Relaxed structures from a DFT study of the aqueous cleavage of the Si-O bond of Si(OH)2-O in the ring Si(OH)2O(SiH2O) (a cluster model of strained SiO2) by OH⁻; 3 further explicit waters

They can include metastable forms and fragments. Learned potentials proposed many of the starting structures.

The reactants' complex (11 H, 8 O and 2 Si atoms, charge -1, singlet), relaxed in B3LYP-D4 in a continuum of water:
21
pbc="F F F"
O 0.778 -0.278 1.017
Si -0.771 -0.054 1.164
O -1.695 -0.702 -0.017
O -1.478 -0.448 2.669
Si -1.948 1.139 2.927
O -1.269 1.561 1.457
O -0.329 -1.557 -2.168
O 1.711 -2.28 -0.438
O 0.664 0.918 -2.925
O 2.099 1.304 -0.643
H 1.369 -1.561 0.174
H -1.227 -1.035 -0.833
H -3.412 1.319 2.976
H -1.288 1.768 4.088
H 0.009 -0.696 -2.512
H 1.555 -3.112 0.032
H 0.431 -1.929 -1.659
H -0.055 1.567 -2.948
H 1.177 1.132 -2.102
H 2.074 2.204 -0.284
H 1.606 0.739 0.025

The products' complex (11 H, 8 O and 2 Si atoms, charge -1, singlet), relaxed in B3LYP-D4 in a continuum of water:
21
pbc="F F F"
O -2.719 -1.831 1.602
Si -1.497 -0.907 1.02
O -0.43 -0.612 2.229
O -0.756 -1.676 -0.209
Si 0.679 -1.793 -1.052
O 1.508 -0.426 -1.059
O -0.498 2.461 0.046
O -2.241 0.457 0.521
O 1.551 0.89 1.174
O 0.414 1.56 -2.379
H -2.544 -2.766 1.78
H 0.362 -0.067 1.982
H 1.43 -2.912 -0.411
H 0.273 -2.229 -2.418
H 0.258 2.131 0.578
H -1.652 1.24 0.336
H -0.214 2.257 -0.88
H 1.637 0.375 0.299
H 2.442 0.977 1.541
H 1.121 2.083 -2.783
H 0.877 0.787 -1.918

An intermediate (11 H, 8 O and 2 Si atoms, charge -1, singlet), relaxed in B3LYP-D4 in a continuum of water:
21
pbc="F F F"
O -0.223 -0.755 -0.611
Si 0.62 0.13 0.404
O 0.371 1.786 0.458
O 1.553 -0.556 1.681
Si 3.007 -0.441 0.868
O 2.251 0.23 -0.423
O -2.474 0.022 -1.602
O 1.014 -1.907 -2.613
O -3.154 0.991 0.807
O -0.878 0.038 1.77
H -2.282 0.704 -2.262
H 1.046 2.27 -0.039
H 3.978 0.441 1.558
H 3.632 -1.76 0.617
H -1.565 -0.271 -1.24
H 1.919 -1.564 -2.606
H 0.568 -1.446 -1.832
H -3.024 0.676 -0.13
H -3.928 0.509 1.136
H -1.758 0.409 1.455
H -0.673 0.494 2.603

An intermediate (11 H, 8 O and 2 Si atoms, charge -1, singlet), relaxed in B3LYP-D4 in a continuum of water:
21
pbc="F F F"
O 1.423 1.104 -1.654
Si 0.296 -0.044 -1.21
O -1.159 0.467 -0.652
O 0.634 -1.729 -1.231
Si 0.079 -1.964 -2.789
O -0.272 -0.364 -2.907
O -1.465 1.048 1.869
O 1.129 -0.012 0.479
O 0.765 2.287 1.68
O -0.308 -1.191 2.332
H 1.361 1.341 -2.59
H -1.296 0.71 0.327
H -1.09 -2.87 -2.853
H 1.137 -2.445 -3.707
H -2.324 1.375 2.168
H 0.667 -0.601 1.157
H 1.139 0.901 0.915
H 1.203 2.348 2.541
H -0.174 1.921 1.866
H -0.898 -0.358 2.251
H -0.846 -1.928 2.008

An intermediate (11 H, 8 O and 2 Si atoms, charge -1, singlet), relaxed in B3LYP-D4 in a continuum of water:
21
pbc="F F F"
O 0.747 -1.566 0.067
Si -0.867 -1.017 -0.153
O -1.551 -2.455 0.365
O -0.608 0.314 0.912
Si -2.145 0.97 0.808
O -2.606 -0.205 -0.218
O 1.44 0.923 -2.498
O 2.836 0.176 -0.162
O 1.555 1.683 1.842
O -0.701 -0.796 -1.814
H 0.944 -2.399 -0.383
H -2.518 -2.422 0.37
H -2.122 2.344 0.251
H -2.831 0.985 2.122
H 2.02 0.766 -1.72
H 2.584 0.809 0.545
H 2.13 -0.514 -0.084
H 0.766 1.155 1.562
H 1.764 1.367 2.734
H 0.675 0.332 -2.325
H -1.51 -0.451 -2.22
